Relaxed structures: amorphous SiO2/HfO2 with an oxide layer of 75% Ce and 25% La

Each slab has the added oxide between SiO2 below and HfO2 above. Learned potentials melted, quenched and relaxed it. DFT then relaxed only its middle, for up to 12 steps.

A slab (Ce6Hf24La2O111Si24), relaxed in r2SCAN:
167
Lattice="10.5 0 0 0 10.5 0 0 0 30" pbc="T T F"
O 3.78 10.468 5.377
O 1.109 0.936 5.456
O 6.567 9.819 5.636
O 9.047 0.356 5.666
O 8.426 7.992 5.794
Si 2.573 0.771 6.137
Si 8.095 9.594 6.168
Si 10.237 1.318 6.291
O 10.096 2.97 6.301
O 6.473 6.124 6.293
Si 5.128 10.182 6.301
O 3.135 2.263 6.475
O 8.878 5.301 6.54
Si 7.968 6.648 6.65
O 5.051 3.951 6.82
O 5.435 1.147 6.983
O 4.681 8.892 7.186
Si 4.541 2.48 7.271
Si 9.962 4.317 7.263
Si 5.628 5.337 7.443
O 0.673 5.413 7.543
O 2.347 10.496 7.572
O 10.433 0.871 7.845
O 8.275 9.634 7.781
O 2.32 7.533 7.961
O 4.578 6.407 8.051
O 7.896 7.128 8.219
Si 3.906 7.888 8.2
Si 0.96 6.769 8.436
O 10.276 7.886 8.424
O 6.603 4.826 8.642
Si 1.273 0.52 8.677
O 9.624 3.639 8.71
Si 8.754 8.41 8.733
O 4.354 2.448 8.878
O 1.9 1.78 9.471
O 4.051 8.436 9.702
Si 3.164 2.675 9.93
O 2.607 4.197 9.898
O 0.889 10.001 9.898
O 1.122 6.304 10.005
Si 6.692 5.02 10.25
O 8.466 8.939 10.191
Si 9.387 3.559 10.279
O 9.04 2.044 10.688
O 6.577 6.57 10.682
O 8.162 4.522 10.754
Si 1.516 4.955 10.812
O 0.183 4.065 11.069
O 5.568 4.248 11.111
Si 3.893 8.79 11.278
O 3.826 2.372 11.362
O 6.542 1.882 11.529
Si 1.062 9.733 11.499
O 2.3 8.71 11.706
O 4.558 10.168 11.656
Si 8.553 9.21 11.755
Si 5.278 2.873 11.947
Si 8.11 1.79 12.003
O 10.162 9.043 12.131
Si 6.236 7.133 12.165
O 4.704 7.662 12.166
O 8.192 0.18 12.316
O 1.29 0.605 12.321
O 2.074 5.112 12.315
O 7.362 8.316 12.41
O 8.522 2.687 13.25
O 6.363 6.029 13.33
O 5.275 2.725 13.528
La 5.6 0.237 13.573
O 2.109 2.765 13.705
Si 1.841 1.151 13.776
Si 1.896 4.386 13.774
O 9.42 7.058 14.043
La 8.47 4.95 14.07
O 3.113 0.236 14.225
O 0.47 4.641 14.515
O 2.841 5.294 14.756
O 0.631 0.9 14.868
O 7.672 9.543 14.917
Ce 9.77 8.773 14.962
O 4.949 8.335 15.203
Ce 4.908 6.101 15.274
O 1.202 7.873 15.686
O 5.678 0.736 15.897
O 7.017 5.879 15.874
Ce 3.114 9.24 16.008
Ce 9.988 2.3 16.201
O 7.864 3.24 16.187
Hf 1.103 5.83 16.319
O 4.956 4.073 16.443
O 9.732 4.902 16.625
O 9.021 0.555 16.776
O 8.858 7.899 16.79
Ce 6.915 9.543 16.846
Hf 6.091 2.398 16.871
O 3.442 6.882 17.014
O 2.026 4.239 17.09
O 2.774 0.252 17.264
Hf 7.878 5.023 17.439
O 4.899 9.272 17.936
O 6.918 1.026 18.224
Ce 3.735 4.342 18.317
O 0.54 6.425 18.28
O 10.332 2.15 18.381
O 4.645 2.251 18.447
O 5.579 6.066 18.404
O 6.887 3.722 18.587
O 0.087 9.545 18.608
Hf 9.465 7.838 18.676
Hf 8.921 0.585 18.939
Hf 4.217 7.559 18.889
Hf 3.908 0.361 18.987
O 8.015 9.23 18.964
O 8.212 6.189 19.159
O 2.993 9.018 19.629
O 2.986 6.187 19.662
O 2.172 3.843 19.784
O 2.228 0.94 19.948
Hf 6.327 2.308 20.084
Hf 1.124 5.74 20.133
Hf 0.802 2.462 20.159
Hf 6.464 5.831 20.202
Hf 1.208 9.602 20.241
O 8.167 1.83 20.256
O 5.106 0.756 20.6
O 5.364 4.168 20.63
O 5.358 7.441 20.588
O 0.147 7.662 20.571
O 10.328 0.606 20.674
O 10.342 4.215 20.666
O 1.156 2.41 22.312
O 6.41 2.41 22.318
O 1.16 5.906 22.31
O 6.409 5.911 22.319
O 1.159 9.407 22.312
O 6.412 9.407 22.316
O 3.884 2.413 22.514
O 9.13 2.411 22.506
O 3.882 5.913 22.512
O 9.132 5.914 22.505
O 3.881 9.414 22.514
O 9.134 9.411 22.506
Hf 4.998 0.663 22.805
Hf 10.247 0.663 22.794
Hf 4.998 4.164 22.803
Hf 10.246 4.162 22.792
Hf 4.996 7.665 22.804
Hf 10.248 7.662 22.793
Hf 2.411 2.411 23.898
Hf 7.664 2.409 23.9
Hf 2.41 5.91 23.898
Hf 7.665 5.912 23.899
Hf 2.409 9.411 23.9
Hf 7.666 9.408 23.9
O 1.118 0.661 24.267
O 3.557 0.662 24.329
O 6.372 0.661 24.275
O 8.813 0.66 24.321
O 1.117 4.162 24.266
O 3.558 4.162 24.326
O 6.37 4.164 24.275
O 8.811 4.162 24.318
O 1.116 7.662 24.267
O 3.556 7.662 24.327
O 6.37 7.666 24.274
O 8.813 7.66 24.323

A slab (Ce6Hf24La2O111Si24), relaxed in r2SCAN:
167
Lattice="10.5 0 0 0 10.5 0 0 0 30" pbc="T T F"
O 0.8 4.905 5.479
O 2.121 7.28 5.463
O 0.813 2.128 5.824
O 10.127 7.461 5.834
O 3.674 9.359 5.768
O 4.831 1.484 5.872
O 3.021 3.514 5.94
Si 0.868 6.426 6.047
O 6.137 9.443 6.103
Si 1.425 3.586 6.227
O 0.05 10.174 6.237
Si 4.831 10.38 6.346
Si 3.241 7.932 6.435
Si 4.372 2.923 6.628
O 5.405 4.219 6.613
O 4.287 6.705 6.619
Si 9.913 8.779 6.787
O 6.742 6.724 6.856
Si 0.687 0.964 6.974
O 8.355 8.876 7.017
Si 6.857 8.357 7.099
Si 5.452 5.758 7.226
O 2.126 0.716 7.717
O 1.055 6.288 7.665
O 1.073 3.748 7.803
O 4.603 10.493 7.939
O 2.691 8.242 7.952
O 10.264 1.556 8.198
O 4.023 2.496 8.171
O 0.096 8.623 8.25
Si 3.498 0.993 8.569
Si 1.317 7.613 8.555
O 6.269 8.581 8.585
O 5.309 5.519 8.833
Si 0.381 2.865 8.957
O 9.549 3.393 9.788
O 3.204 0.6 10.1
O 3.11 5.165 10.132
O 1.506 7.509 10.133
Si 5.929 8.418 10.129
O 1.533 2.992 10.155
Si 4.629 5.646 10.256
O 4.863 7.25 10.609
O 5.403 9.839 10.639
Si 2.091 4.267 11.034
O 9.577 7.144 10.998
O 7.219 8.199 11.059
Si 9.031 2.834 11.235
Si 4.172 0.12 11.31
O 5.285 4.65 11.344
O 7.49 2.407 11.365
O 0.914 5.328 11.373
Si 0.629 6.915 11.36
O 9.906 1.467 11.515
O 7.549 5.687 11.676
Si 8.206 7.156 11.814
O 4.68 1.481 12.006
O 2.767 3.819 12.439
O 9.389 3.836 12.491
Si 6.327 5.064 12.52
O 3.723 9.654 12.533
O 1.481 0.259 12.736
O 0.922 7.732 12.713
Si 0.076 1 12.892
Hf 6.422 1.881 12.991
O 6.893 10.298 13.295
O 5.52 6.127 13.445
O 8.179 7.555 13.366
O 6.755 3.878 13.503
Ce 5.549 8.342 13.518
O 9.609 10.497 13.722
Ce 3.035 2.048 13.819
O 0.504 2.36 13.753
Hf 2.035 8.991 13.795
Si 10.223 3.847 13.883
O 3.458 7.59 13.94
O 0.561 5.205 14.141
Si 8.123 0.041 14.399
O 4.974 2.282 14.42
Ce 3.372 5.445 14.597
O 7.736 1.603 14.665
O 2.622 0.095 15.109
La 9.601 6.956 15.168
O 2.416 3.582 15.283
O 9.415 3.755 15.307
O 1.141 8.301 15.495
O 5.51 8.624 15.492
O 8.13 9.469 15.594
La 6.973 3.597 15.987
O 4.869 4.766 16.024
O 7.771 5.965 16.389
O 3.215 6.519 16.459
Si 2.519 0.614 16.634
O 1.184 1.501 16.942
O 3.895 1.337 17.046
Ce 0.594 3.86 16.975
O 0.569 6.025 17.021
Hf 6.663 9.158 17.041
Hf 1.748 7.685 17.389
O 6.666 0.547 17.591
O 2.377 9.924 17.79
Hf 4.215 5.398 17.868
O 9.018 4.194 18.067
O 2.588 4.201 18.238
O 6.133 4.219 18.245
O 7.807 8.061 18.239
Hf 7.648 5.979 18.363
O 0.301 8.557 18.397
O 5.053 9.143 18.366
O 9.378 0.325 18.58
Hf 4.329 0.505 18.838
O 5.665 6.561 18.841
O 3.045 7.021 18.92
Hf 0.813 0.595 18.964
Hf 7.658 0.839 19.334
O 0.403 2.663 19.294
O 2.68 1.524 19.617
O 9.272 6.302 19.564
O 5.634 1.659 19.745
Ce 9.444 8.47 19.953
O 8.005 2.581 20.108
Hf 2.278 3.448 20.107
Hf 9.437 4.114 20.054
Hf 6.059 3.554 20.17
Ce 4.574 7.918 20.169
O 4.169 4.416 20.444
O 7.514 4.929 20.599
O 4.108 9.893 20.607
O 7.673 9.878 20.621
O 0.549 10.072 20.63
O 0.779 4.723 20.677
O 2.402 3.448 22.28
O 5.899 3.45 22.282
O 9.401 3.444 22.284
O 2.401 8.696 22.296
O 5.9 8.697 22.296
O 9.4 8.693 22.294
O 2.402 0.722 22.483
O 5.904 0.722 22.485
O 9.402 0.717 22.488
O 2.401 5.974 22.48
O 5.907 5.974 22.485
O 9.403 5.972 22.481
Hf 0.652 4.86 22.766
Hf 4.152 4.862 22.766
Hf 7.654 4.86 22.769
Hf 0.653 10.108 22.779
Hf 4.152 10.109 22.779
Hf 7.651 10.107 22.781
Hf 2.403 2.199 23.865
Hf 5.903 2.198 23.866
Hf 9.403 2.193 23.868
Hf 2.402 7.441 23.875
Hf 5.904 7.443 23.877
Hf 9.404 7.44 23.875
O 0.655 3.488 24.236
O 4.149 3.49 24.236
O 7.648 3.487 24.238
O 0.653 1.05 24.297
O 7.653 1.049 24.301
O 4.153 1.051 24.296
O 0.652 6.294 24.297
O 4.152 6.295 24.295
O 7.658 6.294 24.299
O 0.652 8.735 24.251
O 4.151 8.736 24.251
O 7.648 8.734 24.252

A slab (Ce6Hf24La2O111Si24), relaxed in r2SCAN:
167
Lattice="10.5 0 0 0 10.5 0 0 0 30" pbc="T T F"
O 8.537 1.519 5.423
O 7.318 6.586 5.525
O 7.627 9.33 5.46
O 8.149 4.062 5.698
O 9.685 7.836 5.655
O 0.241 3.421 5.766
O 1.026 5.926 5.929
Si 9.214 2.897 6.082
O 5.529 4.662 6.07
Si 8.112 7.9 6.09
Si 7.677 0.293 6.154
O 2.837 4.144 6.317
Si 7.079 5.138 6.26
Si 0.442 7.311 6.508
O 6.146 0.677 6.588
Si 1.261 4.443 6.567
O 1.574 8.473 6.774
Si 4.309 4.074 6.996
O 4.557 2.524 7.308
O 8.451 0.153 7.572
O 9.367 2.627 7.68
O 7.882 7.853 7.711
Si 5.653 1.527 7.907
O 7.405 5.312 7.851
O 10.353 6.924 7.959
O 3.285 7.091 8.072
O 0.984 4.418 8.187
Si 2.449 8.462 8.158
Si 8.473 1.536 8.44
O 4.376 4.827 8.43
O 7.002 2.208 8.51
O 3.362 9.729 8.505
Si 7.291 6.694 8.7
O 5.745 7.101 8.848
Si 4.351 6.326 9.006
O 5.15 0.796 9.222
O 1.458 8.37 9.433
Si 0.265 7.293 9.519
Si 0.831 4.374 9.783
Si 3.963 10.433 9.841
O 9.07 1.248 9.909
O 7.93 6.282 10.088
O 0.786 5.927 10.234
O 2.048 3.481 10.402
O 9.964 3.71 10.397
O 2.854 0.897 10.503
O 9.685 8.027 10.478
O 3.923 6.407 10.57
O 4.649 9.442 10.911
Si 9.652 2.233 11.05
Si 8.369 7.389 11.195
O 7.179 8.483 11.24
Si 2.12 2.103 11.287
O 0.582 1.657 11.59
Si 5.827 9.031 11.984
Si 4.106 6.506 12.168
O 8.631 2.45 12.274
O 8.639 6.571 12.523
O 2.939 2.399 12.657
O 4.629 5.074 12.72
O 5.104 7.698 12.704
O 2.697 6.873 12.952
O 6.284 10.175 12.974
O 0.645 5.096 13.129
Ce 9.087 4.586 13.306
Si 1.643 6.056 13.906
Ce 4.246 3.388 13.957
La 7.911 0.847 14.199
O 2.692 5.031 14.726
O 5.578 1.768 14.914
O 9.133 3.007 14.885
O 8.376 5.679 14.958
O 1.122 6.961 15.12
O 3.854 10.08 15.239
O 5.907 4.51 15.282
O 9.561 10.387 15.361
La 4.003 7.859 15.563
Si 5.097 0.41 15.795
Si 7.038 5.599 15.822
O 6.469 10.025 15.889
O 6.336 7.03 16.029
O 3.283 3.142 16.132
Si 2.308 4.413 16.245
O 0.671 4.491 16.426
Hf 9.772 2.932 16.788
Ce 0.325 10.002 16.889
O 0.711 1.659 17.031
O 7.932 1.96 17.133
Ce 5.88 3.042 17.117
O 2.122 8.305 17.108
O 4.792 1.204 17.208
O 7.517 4.826 17.199
Hf 0.715 6.738 17.219
O 9.798 8.122 17.152
O 2.738 5.565 17.295
O 4.844 8.561 17.592
Ce 7.054 8.63 17.614
O 9.885 5.994 18.707
O 9.523 0.102 18.799
O 9.459 3.257 18.889
O 4.346 3.517 18.882
Hf 3.24 8.496 18.939
O 6.811 10.408 18.857
Ce 2.857 1.577 19.011
O 1.718 3.483 18.999
O 7.134 6.864 18.967
O 6.911 3.265 19.105
Hf 8.053 5.068 19.237
O 4.261 6.667 19.18
O 1.572 9.884 19.174
O 4.075 10.338 19.216
Hf 8.055 1.478 19.28
O 1.668 6.997 19.268
Hf 2.906 5.137 19.47
Hf 0.288 3.306 20.524
Hf 0.108 6.621 20.55
Hf 0.105 10.364 20.482
O 1.328 1.562 20.631
Hf 5.493 3.307 20.633
Hf 5.659 6.905 20.612
Hf 5.549 10.287 20.599
O 6.646 1.518 20.821
O 6.646 5.092 20.758
O 6.598 8.627 20.811
O 1.391 5.041 20.903
O 9.883 8.494 20.925
O 9.327 1.556 20.977
O 4.086 1.708 20.965
O 9.303 5.02 20.992
O 4.009 8.504 20.982
O 4.099 4.92 21.08
O 0.008 3.282 22.695
O 5.255 3.287 22.674
O 0.006 6.787 22.697
O 5.253 6.791 22.676
O 0.007 10.289 22.696
O 5.253 10.298 22.672
O 2.726 3.289 22.878
O 7.98 3.284 22.882
O 2.724 6.791 22.874
O 7.981 6.788 22.884
O 2.724 10.29 22.876
O 7.98 10.287 22.88
Hf 3.843 1.54 23.157
Hf 9.098 1.536 23.177
Hf 3.842 5.041 23.157
Hf 9.095 5.036 23.179
Hf 3.841 8.542 23.155
Hf 9.096 8.539 23.179
Hf 1.262 3.287 24.276
Hf 6.503 3.285 24.263
Hf 1.263 6.788 24.277
Hf 6.504 6.789 24.264
Hf 1.262 10.288 24.277
Hf 6.504 10.289 24.261
O 5.211 1.545 24.633
O 5.21 5.042 24.631
O 5.211 8.547 24.626
O 2.412 1.537 24.694
O 7.653 1.535 24.695
O 10.467 1.54 24.654
O 2.41 5.04 24.692
O 7.65 5.035 24.695
O 10.466 5.038 24.653
O 2.411 8.538 24.693
O 7.651 8.539 24.697
O 10.467 8.54 24.654

A slab (Ce6Hf24La2O111Si24), relaxed in r2SCAN:
167
Lattice="10.5 0 0 0 10.5 0 0 0 29" pbc="T T F"
O 0.289 7.352 5.015
O 8.168 8.371 5.014
O 5.524 9.154 5.145
O 7.539 0.433 5.173
O 8.546 5.795 5.223
O 2.95 8.216 5.22
O 7.878 3.098 5.549
Si 9.219 7.242 5.548
Si 7.068 9.426 5.615
O 3.415 0.221 5.876
O 9.895 1.526 5.942
O 10.325 4.081 5.92
Si 1.636 7.568 5.941
Si 4.06 9.236 5.875
Si 8.732 4.411 6.042
Si 8.265 1.59 6.051
O 1.94 2.366 6.069
Si 0.412 2.685 6.485
O 2.099 6.208 6.714
Si 2.875 1.327 6.919
O 1.203 8.597 7.131
O 9.375 7.399 7.165
O 7.112 9.356 7.247
O 4.313 8.902 7.426
O 7.849 1.303 7.629
O 4.19 2.051 7.565
O 8.316 4.594 7.585
Si 10.303 8.498 7.929
O 9.588 9.929 7.879
O 1.874 0.763 8.109
O 0.317 2.795 8.114
O 5.764 4.244 8.114
O 3.12 4.274 8.139
Si 2.657 5.803 8.189
Si 8.041 10.284 8.215
Si 4.426 3.384 8.468
O 3.954 6.67 8.645
Si 7.25 4.424 8.788
Si 4.054 8.256 8.84
Si 0.897 1.622 9.232
O 1.583 6.078 9.397
O 2.653 8.85 9.382
O 10.256 7.922 9.453
O 7.646 3.069 9.645
O 9.807 1.32 9.721
O 7.633 9.916 9.729
O 7.358 5.654 9.813
O 5.115 8.711 9.979
O 4.522 3.242 10.087
O 1.493 2.832 10.254
Si 0.713 7.008 10.382
O 1.383 0.394 10.524
Si 8.804 2.315 10.459
O 4.598 0.814 10.617
Si 2.14 9.548 10.73
Si 4.847 9.818 11.141
Si 7.677 10.151 11.32
Si 4.509 2.276 11.376
O 1.275 8.271 11.357
O 8.015 1.229 11.5
O 9.491 3.31 11.53
O 0.071 6.1 11.546
La 8.097 6.408 11.72
O 3.389 9.483 11.853
Ce 1.263 3.716 12.041
O 6.216 9.801 12.004
O 3.066 6.138 12.072
O 8.672 9.205 12.163
O 3.22 2.588 12.327
O 5.705 2.368 12.479
O 5.932 5.768 12.707
Si 4.375 5.932 13.001
Ce 1.88 7.561 13.488
La 8.118 2.541 13.578
O 8.581 4.981 13.711
O 4.341 7.496 13.764
O 0.304 3.137 13.954
O 3.874 4.774 14.058
O 7.729 7.446 14.101
Hf 8.858 9.111 14.223
O 0.185 8.425 14.338
O 1.411 5.725 14.484
Ce 4.736 2.46 14.569
O 9.209 0.598 14.684
O 6.399 3.809 14.67
O 2.719 1.407 14.878
Hf 6.921 5.701 14.852
O 6.589 1.327 15.201
Ce 10.079 4.771 15.323
Si 4.464 7.636 15.42
O 2.896 7.453 15.781
Hf 2.962 5.207 15.882
O 5.142 6.236 15.857
Ce 1.063 1.464 15.987
O 5.266 8.897 15.989
O 7.895 9.341 16.028
O 9.095 2.885 16.217
O 8.136 5.323 16.345
Hf 8.071 0.985 16.536
O 4.145 3.663 16.486
O 1.415 3.873 16.481
Si 6.615 8.927 16.954
O 9.877 0.316 17.465
O 2.301 0.992 17.59
O 6.823 7.54 17.692
O 10.19 5.646 17.772
O 6.576 10.316 17.807
O 2.95 5.592 17.892
Hf 8.333 4.069 18.017
O 7.455 2.24 18.13
O 6.369 4.821 18.293
Hf 4.468 4.102 18.456
Hf 1.078 4.242 18.525
O 9.977 3.252 18.881
O 4.951 2.318 19.057
O 0.922 8.249 19.148
O 2.643 3.229 19.244
O 4.822 7.939 19.284
O 8.845 8.364 19.279
Hf 10.027 10.008 19.264
Hf 6.391 6.569 19.399
Hf 6.448 0.998 19.473
Hf 3.027 1.261 19.454
Hf 9.966 6.804 19.468
Ce 2.937 7.343 19.453
O 8.265 5.567 19.83
O 4.658 0.097 20.014
O 1.311 0.256 20.016
O 8.29 0.302 20.025
O 4.676 5.498 20.003
O 1.209 5.639 20.006
O 2.994 1.494 21.643
O 6.491 1.491 21.641
O 9.994 1.489 21.641
O 2.987 6.743 21.637
O 6.494 6.74 21.639
O 9.996 6.74 21.639
O 2.992 4.216 21.832
O 6.494 4.215 21.833
O 9.993 4.211 21.828
O 2.994 9.468 21.834
O 6.493 9.464 21.831
O 9.994 9.464 21.83
Hf 1.244 0.084 22.124
Hf 4.744 0.085 22.125
Hf 8.244 0.082 22.123
Hf 1.242 5.334 22.121
Hf 4.743 5.332 22.12
Hf 8.245 5.331 22.121
Hf 2.993 2.749 23.225
Hf 6.493 2.747 23.224
Hf 9.993 2.747 23.223
Hf 2.992 7.997 23.221
Hf 6.493 7.997 23.221
Hf 9.993 7.996 23.222
O 1.244 1.456 23.596
O 4.744 1.457 23.598
O 8.243 1.456 23.593
O 1.243 6.705 23.595
O 4.739 6.707 23.588
O 8.245 6.705 23.591
O 8.242 9.146 23.65
O 1.241 3.898 23.65
O 4.742 3.899 23.65
O 8.245 3.898 23.651
O 1.242 9.148 23.651
O 4.744 9.147 23.65

A slab (Ce6Hf24La2O111Si24), relaxed in r2SCAN:
167
Lattice="10.5 0 0 0 10.5 0 0 0 29" pbc="T T F"
O 8.62 4.161 5.046
O 5.714 4.137 5.238
O 0.747 5.16 5.204
O 2.702 7.331 5.331
O 5.277 7.773 5.517
O 3.892 2.138 5.665
Si 7.195 4.681 5.716
O 7.341 6.293 5.655
O 3.81 9.864 5.843
Si 10.064 4.243 5.865
Si 2.022 5.938 5.92
O 3.202 4.806 5.954
Si 4.367 3.67 6.088
Si 3.845 8.242 6.085
O 0.061 2.708 6.214
O 7.486 8.92 6.303
Si 6.628 7.547 6.371
O 9.301 0.423 6.484
Si 3.911 0.792 6.623
Si 8.727 9.537 7.135
O 9.757 8.275 7.217
Si 9.943 1.676 7.338
O 7.202 4.192 7.254
O 9.688 4.899 7.316
O 1.394 6.51 7.303
O 2.667 0.768 7.634
O 5.21 1.019 7.619
O 4.679 3.568 7.678
O 3.847 7.892 7.689
O 6.277 7.185 7.938
Si 0.535 7.675 8.023
Si 8.517 4.153 8.174
O 8.979 2.593 8.29
O 1.433 8.998 8.267
O 0.371 0.977 8.47
Si 5.148 2.332 8.606
O 8.257 10.079 8.585
Si 1.675 0.043 8.671
Si 4.896 7.31 8.796
O 6.514 2.52 9.425
O 10.488 6.987 9.373
O 4.067 6.105 9.53
O 8.375 4.818 9.603
O 4.006 2.074 9.781
Si 8.322 9.765 10.141
O 2.2 0.143 10.186
O 5.319 8.181 10.19
O 7.905 8.22 10.358
O 7.164 0.272 10.744
O 1.827 5.278 10.675
Si 0.677 6.503 10.735
Si 7.061 1.898 10.828
Si 3.1 6.289 10.82
O 1.98 7.632 10.825
Si 3.2 1.232 10.876
O 9.726 10.057 10.852
Si 6.61 7.799 11.228
O 8.48 2.493 11.321
O 6.576 6.289 11.672
La 8.332 4.91 11.8
O 4.019 0.224 11.868
O 2.261 2.146 11.856
O 10.19 6.295 11.934
O 5.96 2.243 11.977
O 3.754 6.71 12.233
La 9.879 1.001 12.474
Ce 2.981 8.738 12.636
O 6.886 8.71 12.63
O 7.763 0.502 13.51
Ce 5.494 0.842 13.495
Si 2.138 1.951 13.499
O 1.575 0.43 13.727
Si 7.902 9.387 13.728
O 0.872 2.974 13.804
O 9.506 9.158 13.807
O 4.547 9.165 13.929
O 3.554 2.367 14.138
O 8.783 3.674 14.278
O 2.249 8.216 14.679
O 6.054 2.434 14.838
Si 10.3 3.483 14.938
O 7.2 9.173 15.19
Ce 0.45 8.934 15.631
O 0.134 4.838 15.695
O 4.644 0.529 15.815
O 9.958 2.127 15.826
Hf 7.616 3.031 15.886
Hf 4.356 2.642 16.076
Ce 4.097 8.908 16.052
O 8.96 7.518 16.303
O 6.278 7.238 16.528
Si 7.538 8.256 16.477
O 2.548 2.192 16.635
O 6.16 4.173 16.66
O 2.199 9.675 17.003
O 7.548 1.291 17.063
O 10.013 9.967 17.153
O 8.728 3.54 17.568
Ce 9.806 5.734 17.587
O 1.069 7.137 17.573
Hf 9.578 1.388 17.681
O 4.044 7.184 17.826
O 7.425 9.195 17.839
O 4.669 1.912 18.007
O 4.074 4.578 17.983
Hf 5.807 5.864 17.974
Hf 2.8 0.866 18.119
O 4.558 9.861 18.139
O 1.057 4.432 18.223
Hf 6.224 0.605 18.433
O 7.753 5.654 18.436
Hf 2.512 5.896 18.504
O 0.874 1.281 18.556
O 9.537 7.438 19.307
Ce 0.722 8.841 19.331
O 6.018 7.407 19.534
O 9.382 2.234 19.556
O 6.434 2.257 19.588
Hf 4.464 3.335 19.62
Hf 7.946 3.78 19.55
Hf 4.261 8.482 19.631
O 2.771 2.232 19.736
Hf 0.835 3.116 19.705
Hf 7.841 8.398 19.715
O 2.527 7.409 19.847
O 5.984 4.743 19.982
O 9.415 9.889 20.023
O 2.674 9.987 19.954
O 9.7 4.686 20.1
O 6.244 9.96 20.103
O 2.714 4.726 20.152
O 0.867 3.556 21.722
O 4.365 3.562 21.719
O 7.874 3.556 21.721
O 0.87 8.806 21.729
O 4.369 8.81 21.727
O 7.878 8.805 21.73
O 0.866 0.834 21.924
O 4.367 0.836 21.919
O 7.87 0.832 21.923
O 0.868 6.084 21.922
O 4.37 6.088 21.914
O 7.87 6.085 21.919
Hf 2.619 4.974 22.203
Hf 6.119 4.975 22.202
Hf 9.62 4.971 22.207
Hf 2.616 10.222 22.212
Hf 6.117 10.223 22.211
Hf 9.619 10.22 22.215
Hf 0.867 2.311 23.309
Hf 4.366 2.312 23.303
Hf 7.868 2.309 23.308
Hf 0.87 7.557 23.314
Hf 4.371 7.558 23.309
Hf 7.872 7.556 23.313
O 2.618 1.166 23.734
O 6.115 1.165 23.732
O 9.616 1.163 23.738
O 2.616 3.606 23.678
O 6.116 3.605 23.673
O 9.617 3.605 23.683
O 2.623 6.411 23.731
O 6.12 6.412 23.73
O 9.619 6.41 23.735
O 2.618 8.854 23.686
O 6.121 8.854 23.683
O 9.622 8.852 23.692
